Relaxed structures from a DFT study of Bi on Si's site at the 90° Shockley partial in Si (Fd-3m)

They can include metastable forms and reference structures, such as a clean host or a free molecule. Learned potentials proposed many of the starting structures, and made any amorphous part.

The defect in the dipole's cell (BiSi575, net moment 1 μB), relaxed in r2SCAN:
576
Lattice="18.8602 -18.9094 0.0129 21.0645 18.9094 -0.0214 0 0 15.3992" pbc="T T T"
Si 19.653 -16.151 0.015
Si 21.838 -15.347 0.018
Si 21.742 -12.99 0.013
Si 17.303 -12.194 0.015
Si 23.926 -12.16 0.012
Si 17.265 -9.83 0.011
Si 23.898 -9.819 0.008
Si 19.489 -9.05 0.01
Si 19.515 -6.69 0.011
Si 26.121 -6.699 0
Si 8.26 -5.875 0.009
Si 15.071 -5.89 0.004
Si 21.74 -5.903 0.007
Si 28.336 -5.934 0.023
Si 28.374 -3.588 0.031
Si 15.169 -3.527 0.004
Si 21.839 -3.545 0.008
Si 3.683 -2.757 0.019
Si 17.439 -2.754 0.005
Si 24.071 -2.757 -0.001
Si 17.741 -0.407 0.013
Si 1.088 0.395 0.027
Si 19.976 0.399 -0.005
Si 20.262 2.747 0.006
Si 7.346 2.792 0.001
Si 13.75 2.893 0.017
Si 29.264 3.439 -0.001
Si 22.508 3.545 0.005
Si 15.96 3.603 0.007
Si 29.354 5.839 0.024
Si 16.021 5.938 0.01
Si 22.62 5.902 0.004
Si 18.231 6.708 0.003
Si 24.863 6.681 0.006
Si 24.895 9.047 0.003
Si 11.644 9.061 -0.009
Si 18.251 9.054 0.005
Si 13.85 9.823 0.026
Si 20.46 9.845 -0.002
Si 27.129 9.834 0.012
Si 20.426 12.2 -0.005
Si 27.106 12.209 0
Si 16.019 12.94 -0.009
Si 22.634 12.993 -0.005
Si 22.541 15.352 -0.009
Si 18.114 16.112 -0.014
Si 3.354 -0.398 0.08
Si 7.635 0.43 0.071
Si 13.825 12.156 0.059
Si 30.591 -2.855 0.161
Si 13.354 0.611 0.262
Si 31.125 -0.605 0.662
Si 11.141 0.617 1.254
Si 33.338 -0.591 1.66
Si 11.723 -3.421 1.806
Si 10.585 2.868 1.759
Si 16.343 -16.159 1.94
Si 18.538 -15.346 1.943
Si 18.425 -12.989 1.938
Si 25.028 -12.958 1.923
Si 13.945 -12.199 1.938
Si 20.633 -12.199 1.936
Si 13.913 -9.818 1.929
Si 20.594 -9.844 1.933
Si 27.187 -9.818 1.907
Si 29.406 -9.095 1.926
Si 9.426 -9.027 1.942
Si 16.15 -9.037 1.939
Si 22.801 -9.047 1.934
Si 29.398 -6.775 1.934
Si 16.174 -6.668 1.941
Si 22.821 -6.7 1.932
Si 9.436 -6.626 1.93
Si 18.417 -5.898 1.937
Si 25.034 -5.923 1.926
Si 11.688 -5.818 1.869
Si 25.108 -3.577 1.927
Si 4.837 -3.533 1.948
Si 18.517 -3.538 1.94
Si 33.746 -2.889 1.93
Si 14.058 -2.7 1.908
Si 20.763 -2.748 1.931
Si 27.542 -0.476 1.883
Si 21.043 -0.399 1.913
Si 23.309 0.392 1.864
Si 37.715 0.39 1.912
Si 23.614 2.739 1.92
Si 4.084 2.761 1.933
Si 16.973 2.754 1.937
Bi 32.677 3.368 1.907
Si 19.198 3.545 1.934
Si 25.901 3.495 1.915
Si 6.234 3.61 1.905
Si 12.719 3.729 1.921
Si 19.303 5.899 1.929
Si 25.984 5.87 1.922
Si 12.739 6.036 1.931
Si 32.732 6.065 1.922
Si 14.955 6.737 1.935
Si 21.526 6.696 1.929
Si 8.346 6.769 1.862
Si 28.266 9.037 1.938
Si 14.956 9.064 1.946
Si 21.56 9.056 1.927
Si 17.155 9.844 1.929
Si 23.784 9.846 1.926
Si 17.118 12.187 1.927
Si 23.759 12.211 1.923
Si 19.313 12.979 1.923
Si 25.982 13.01 1.926
Si 19.219 15.327 1.915
Si 21.401 16.139 1.915
Si 21.089 18.498 1.924
Si 31.592 -6.01 2.022
Si 27.321 -2.821 1.957
Si 7.06 -2.702 1.956
Si 14.535 -0.373 2.009
Si 4.484 0.415 2
Si 16.752 0.401 1.961
Si 30.05 2.553 2.038
Si 28.242 6.639 1.96
Si 31.572 -3.684 2.093
Si 6.797 -0.337 2.107
Si 29.729 0.252 2.325
Si 11.24 -0.34 3.462
Si 34.282 0.287 3.7
Si 9.475 3.685 3.694
Si 26.088 -9.072 3.84
Si 12.795 -6.621 3.826
Si 24.059 -2.763 3.85
Si 10.662 -2.645 3.753
Si 24.275 -0.41 3.827
Si 36.591 -0.439 3.791
Si 1.109 0.402 3.846
Si 26.489 0.363 3.785
Si 13.692 2.782 3.827
Si 22.521 3.541 3.847
Si 22.632 5.903 3.848
Si 9.454 6.009 3.764
Si 24.876 6.686 3.845
Si 24.913 9.061 3.846
Si 20.417 12.189 3.849
Si 27.149 12.256 3.847
Si 22.623 12.983 3.846
Si 22.523 15.34 3.841
Si 18.116 16.127 3.84
Si 19.659 -16.148 3.869
Si 21.842 -15.341 3.869
Si 15.073 -12.999 3.867
Si 21.738 -12.992 3.862
Si 17.297 -12.207 3.862
Si 23.929 -12.194 3.857
Si 23.888 -9.852 3.855
Si 10.54 -9.83 3.876
Si 17.265 -9.843 3.86
Si 19.489 -9.058 3.858
Si 12.779 -9.017 3.85
Si 19.516 -6.699 3.857
Si 26.085 -6.745 3.851
Si 28.301 -6.046 3.856
Si 15.055 -5.864 3.864
Si 21.738 -5.906 3.856
Si 8.323 -5.796 3.865
Si 28.316 -3.74 3.867
Si 21.836 -3.552 3.853
Si 34.817 -3.613 3.88
Si 15.128 -3.49 3.87
Si 8.314 -3.383 3.854
Si 3.659 -2.767 3.864
Si 17.418 -2.741 3.867
Si 3.341 -0.406 3.869
Si 17.726 -0.395 3.922
Si 13.437 0.425 3.9
Si 19.993 0.396 3.873
Si 20.274 2.746 3.855
Si 26.938 2.697 3.894
Si 7.302 2.894 3.856
Si 36.273 3.544 3.853
Si 15.909 3.552 3.857
Si 29.348 5.834 3.914
Si 15.998 5.904 3.859
Si 18.213 6.686 3.853
Si 31.588 6.689 3.89
Si 11.647 6.772 3.852
Si 18.241 9.036 3.85
Si 11.639 9.092 3.859
Si 13.858 9.814 3.878
Si 20.449 9.835 3.852
Si 27.15 9.864 3.856
Si 13.84 12.137 3.91
Si 16.019 12.953 3.861
Si 30.453 -2.882 4.03
Si 34.115 2.63 4.01
Si 29.251 3.436 4.032
Si 7.709 0.604 4.123
Si 29.882 -0.639 4.547
Si 9.913 0.609 5.123
Si 27.672 -0.622 5.532
Si 10.452 2.852 5.626
Si 11.713 -3.429 5.739
Si 33.408 -0.456 5.724
Si 37.709 0.391 5.709
Si 8.36 6.747 5.714
Si 21.112 18.506 5.744
Si 16.337 -16.156 5.804
Si 18.536 -15.353 5.8
Si 18.42 -12.995 5.792
Si 25.026 -12.944 5.796
Si 13.944 -12.2 5.789
Si 20.628 -12.205 5.789
Si 20.588 -9.85 5.787
Si 13.915 -9.824 5.771
Si 27.193 -9.83 5.76
Si 22.795 -9.059 5.78
Si 29.399 -9.069 5.795
Si 9.423 -9.022 5.801
Si 16.15 -9.046 5.782
Si 16.178 -6.68 5.778
Si 22.81 -6.714 5.782
Si 29.391 -6.748 5.804
Si 9.434 -6.628 5.791
Si 31.597 -6.011 5.845
Si 18.42 -5.906 5.781
Si 25.02 -5.946 5.776
Si 11.682 -5.824 5.765
Si 4.822 -3.55 5.78
Si 25.074 -3.611 5.779
Si 18.525 -3.549 5.78
Si 27.283 -2.905 5.772
Si 20.771 -2.754 5.78
Si 33.698 -2.814 5.789
Si 7.03 -2.705 5.77
Si 14.02 -2.692 5.818
Si 21.056 -0.406 5.792
Si 4.323 0.408 5.821
Si 16.592 0.407 5.845
Si 23.289 0.4 5.776
Si 16.96 2.748 5.785
Si 23.582 2.748 5.788
Si 4.087 2.773 5.782
Si 19.194 3.539 5.777
Si 25.844 3.53 5.795
Si 32.853 3.511 5.828
Si 6.243 3.631 5.8
Si 12.665 3.583 5.753
Si 12.708 5.928 5.762
Si 19.301 5.897 5.777
Si 25.972 5.895 5.781
Si 32.79 5.888 5.779
Si 14.92 6.694 5.784
Si 21.527 6.688 5.774
Si 28.226 6.672 5.814
Si 14.939 9.033 5.799
Si 21.559 9.047 5.774
Si 28.259 9.057 5.788
Si 17.147 9.814 5.776
Si 23.784 9.835 5.773
Si 17.122 12.156 5.772
Si 23.754 12.199 5.768
Si 19.308 12.98 5.773
Si 25.974 12.995 5.77
Si 19.221 15.336 5.77
Si 21.407 16.143 5.767
Si 31.57 -3.691 5.901
Si 6.531 -0.371 5.883
Si 14.271 -0.333 5.946
Si 30.63 2.667 5.892
Si 31.223 0.359 6.171
Si 9.819 -0.37 7.309
Si 26.76 0.33 7.544
Si 10.412 -2.677 7.596
Si 24.441 -0.414 7.641
Si 34.516 0.365 7.602
Si 9.472 3.677 7.586
Si 9.446 5.999 7.641
Si 19.66 -16.15 7.724
Si 21.844 -15.345 7.721
Si 15.076 -12.995 7.717
Si 21.744 -12.989 7.714
Si 17.297 -12.2 7.717
Si 23.928 -12.159 7.712
Si 10.55 -9.857 7.716
Si 17.262 -9.836 7.712
Si 23.899 -9.818 7.708
Si 19.487 -9.051 7.711
Si 12.784 -9.047 7.698
Si 26.106 -9.038 7.686
Si 12.815 -6.663 7.675
Si 19.514 -6.692 7.711
Si 26.122 -6.699 7.701
Si 8.259 -5.873 7.713
Si 15.069 -5.894 7.705
Si 21.74 -5.902 7.708
Si 28.335 -5.934 7.724
Si 28.374 -3.589 7.732
Si 34.808 -3.643 7.688
Si 8.187 -3.502 7.699
Si 15.167 -3.529 7.704
Si 21.842 -3.545 7.709
Si 3.683 -2.757 7.72
Si 17.438 -2.756 7.705
Si 24.074 -2.754 7.702
Si 17.739 -0.408 7.713
Si 36.727 -0.415 7.663
Si 1.09 0.395 7.731
Si 19.974 0.398 7.695
Si 20.258 2.747 7.709
Si 27.016 2.69 7.666
Si 34.02 2.701 7.733
Si 7.348 2.792 7.699
Si 13.749 2.894 7.715
Si 29.325 3.433 7.746
Si 22.502 3.545 7.711
Si 36.231 3.55 7.705
Si 15.958 3.603 7.706
Si 29.363 5.831 7.72
Si 16.02 5.939 7.709
Si 22.62 5.901 7.705
Si 11.65 6.739 7.682
Si 18.23 6.708 7.702
Si 24.864 6.681 7.708
Si 31.607 6.65 7.7
Si 24.895 9.047 7.704
Si 11.645 9.06 7.691
Si 18.251 9.054 7.704
Si 13.851 9.821 7.726
Si 20.459 9.846 7.699
Si 27.129 9.832 7.715
Si 20.425 12.201 7.697
Si 27.106 12.208 7.701
Si 16.021 12.933 7.69
Si 22.633 12.994 7.695
Si 22.54 15.352 7.693
Si 18.104 16.129 7.689
Si 3.355 -0.398 7.781
Si 7.635 0.43 7.77
Si 13.825 12.153 7.759
Si 30.589 -2.86 7.858
Si 13.353 0.612 7.962
Si 31.129 -0.615 8.361
Si 11.14 0.618 8.954
Si 33.336 -0.613 9.357
Si 11.722 -3.422 9.505
Si 10.584 2.868 9.459
Si 16.333 -16.148 9.64
Si 18.534 -15.344 9.642
Si 18.428 -12.988 9.637
Si 25.029 -12.957 9.622
Si 13.897 -12.251 9.637
Si 20.635 -12.196 9.636
Si 13.893 -9.859 9.629
Si 20.597 -9.841 9.632
Si 27.188 -9.819 9.607
Si 16.132 -9.06 9.638
Si 29.406 -9.097 9.626
Si 9.43 -9.036 9.642
Si 22.805 -9.041 9.634
Si 29.397 -6.778 9.633
Si 16.165 -6.685 9.64
Si 22.829 -6.692 9.632
Si 9.436 -6.632 9.63
Si 18.41 -5.907 9.637
Si 25.044 -5.91 9.626
Si 11.687 -5.82 9.568
Si 25.129 -3.558 9.627
Si 4.838 -3.533 9.648
Si 18.513 -3.544 9.64
Si 33.743 -2.903 9.627
Si 20.761 -2.751 9.63
Si 14.056 -2.701 9.608
Si 21.042 -0.401 9.613
Si 27.601 -0.431 9.586
Si 23.31 0.391 9.564
Si 37.712 0.4 9.613
Si 23.619 2.739 9.619
Si 4.092 2.762 9.632
Si 16.967 2.754 9.637
Si 32.725 3.39 9.624
Si 19.191 3.546 9.633
Si 25.911 3.492 9.615
Si 6.24 3.61 9.604
Si 12.718 3.729 9.621
Si 32.722 5.805 9.619
Si 19.301 5.9 9.629
Si 25.99 5.868 9.621
Si 12.739 6.036 9.63
Si 14.954 6.736 9.635
Si 21.525 6.697 9.628
Si 8.347 6.769 9.562
Si 28.269 9.031 9.637
Si 14.956 9.064 9.646
Si 21.558 9.055 9.626
Si 17.156 9.842 9.629
Si 23.782 9.847 9.625
Si 17.119 12.184 9.627
Si 23.758 12.211 9.623
Si 19.31 12.985 9.622
Si 25.981 13.01 9.626
Si 19.212 15.336 9.614
Si 21.398 16.141 9.615
Si 21.085 18.5 9.624
Si 31.59 -6.015 9.721
Si 27.346 -2.788 9.658
Si 7.059 -2.7 9.656
Si 14.533 -0.374 9.708
Si 4.487 0.415 9.699
Si 16.749 0.4 9.661
Si 30.378 2.643 9.73
Si 28.25 6.631 9.659
Si 31.568 -3.69 9.791
Si 6.798 -0.335 9.806
Si 29.799 0.337 10.021
Si 11.239 -0.34 11.161
Si 34.25 0.329 11.37
Si 9.476 3.684 11.395
Si 26.089 -9.069 11.539
Si 12.776 -9.026 11.544
Si 26.088 -6.742 11.55
Si 12.793 -6.627 11.523
Si 24.065 -2.76 11.548
Si 10.662 -2.645 11.452
Si 24.285 -0.407 11.523
Si 36.567 -0.421 11.482
Si 1.111 0.403 11.542
Si 26.501 0.37 11.476
Si 33.99 2.699 11.498
Si 13.69 2.782 11.528
Si 22.516 3.541 11.539
Si 36.216 3.533 11.53
Si 22.632 5.903 11.546
Si 9.454 6.008 11.464
Si 24.877 6.686 11.542
Si 24.912 9.061 11.544
Si 20.416 12.19 11.546
Si 27.149 12.255 11.545
Si 22.622 12.984 11.545
Si 22.523 15.34 11.538
Si 18.107 16.14 11.537
Si 19.668 -16.147 11.559
Si 21.849 -15.339 11.565
Si 15.069 -13.01 11.553
Si 21.74 -12.99 11.56
Si 17.292 -12.212 11.559
Si 23.931 -12.192 11.556
Si 10.548 -9.863 11.561
Si 17.263 -9.847 11.557
Si 23.891 -9.849 11.554
Si 19.487 -9.059 11.557
Si 19.517 -6.7 11.556
Si 28.303 -6.042 11.554
Si 15.053 -5.868 11.562
Si 21.74 -5.905 11.555
Si 8.322 -5.794 11.559
Si 28.321 -3.735 11.563
Si 21.84 -3.55 11.551
Si 34.817 -3.621 11.574
Si 15.126 -3.493 11.569
Si 8.313 -3.381 11.552
Si 3.658 -2.767 11.563
Si 17.416 -2.743 11.565
Si 3.342 -0.406 11.567
Si 17.723 -0.396 11.621
Si 13.436 0.425 11.6
Si 19.99 0.395 11.571
Si 20.269 2.745 11.552
Si 26.979 2.696 11.576
Si 7.303 2.895 11.557
Si 15.906 3.553 11.558
Si 29.357 5.824 11.615
Si 15.997 5.904 11.559
Si 31.605 6.641 11.551
Si 18.213 6.687 11.553
Si 11.647 6.772 11.552
Si 18.24 9.037 11.551
Si 11.639 9.091 11.559
Si 13.858 9.814 11.578
Si 20.448 9.835 11.551
Si 27.15 9.863 11.552
Si 13.839 12.136 11.611
Si 16.02 12.948 11.56
Si 30.456 -2.874 11.726
Si 29.317 3.425 11.678
Si 7.71 0.605 11.823
Si 29.895 -0.623 12.23
Si 9.913 0.609 12.823
Si 27.681 -0.617 13.221
Si 10.452 2.852 13.328
Si 11.713 -3.429 13.437
Si 33.401 -0.46 13.392
Si 37.709 0.39 13.397
Si 32.854 3.512 13.433
Si 8.36 6.748 13.414
Si 21.113 18.506 13.438
Si 16.342 -16.156 13.462
Si 18.541 -15.352 13.479
Si 18.421 -12.994 13.486
Si 25.026 -12.944 13.495
Si 13.945 -12.198 13.475
Si 20.628 -12.204 13.487
Si 13.916 -9.823 13.467
Si 20.589 -9.849 13.484
Si 27.193 -9.83 13.459
Si 22.796 -9.058 13.479
Si 29.399 -9.069 13.494
Si 9.422 -9.023 13.476
Si 16.151 -9.045 13.48
Si 16.178 -6.679 13.477
Si 22.812 -6.712 13.481
Si 29.391 -6.748 13.502
Si 9.433 -6.628 13.48
Si 31.596 -6.009 13.545
Si 18.42 -5.906 13.48
Si 25.022 -5.943 13.475
Si 11.682 -5.824 13.46
Si 4.822 -3.55 13.479
Si 25.078 -3.608 13.478
Si 18.525 -3.549 13.478
Si 27.288 -2.899 13.468
Si 20.771 -2.753 13.478
Si 33.696 -2.817 13.476
Si 7.03 -2.705 13.469
Si 14.019 -2.693 13.517
Si 21.056 -0.405 13.489
Si 4.323 0.408 13.52
Si 16.592 0.407 13.545
Si 23.289 0.401 13.469
Si 16.96 2.748 13.484
Si 23.582 2.75 13.473
Si 4.087 2.773 13.481
Si 19.194 3.539 13.476
Si 25.845 3.53 13.464
Si 6.243 3.631 13.5
Si 12.665 3.583 13.455
Si 12.707 5.928 13.462
Si 19.3 5.897 13.476
Si 25.971 5.895 13.478
Si 32.791 5.889 13.469
Si 14.92 6.694 13.485
Si 21.527 6.688 13.472
Si 28.225 6.67 13.505
Si 14.939 9.034 13.5
Si 21.559 9.047 13.472
Si 28.258 9.056 13.485
Si 17.146 9.814 13.477
Si 23.784 9.835 13.471
Si 17.121 12.156 13.473
Si 23.754 12.199 13.467
Si 19.309 12.98 13.469
Si 25.974 12.995 13.469
Si 19.221 15.335 13.46
Si 21.407 16.143 13.464
Si 31.567 -3.687 13.599
Si 6.531 -0.371 13.582
Si 14.271 -0.333 13.646
Si 30.632 2.668 13.585
Si 31.224 0.361 13.872
Si 9.819 -0.37 15.009
Si 26.752 0.324 15.233
Si 34.167 2.634 15.201
Si 10.412 -2.678 15.295
Si 24.434 -0.415 15.337
Si 34.542 0.305 15.266
Si 26.976 2.689 15.348
Si 9.471 3.677 15.287
Si 9.445 5.999 15.341
Si 15.081 -12.982 15.404
Si 10.541 -9.825 15.401
Si 12.786 -9.039 15.392
Si 26.106 -9.038 15.385
Si 12.816 -6.657 15.372
Si 34.807 -3.633 15.384
Si 8.188 -3.504 15.397
Si 36.753 -0.438 15.354
Si 36.3 3.565 15.381
Si 11.65 6.739 15.382
Si 31.589 6.696 15.362
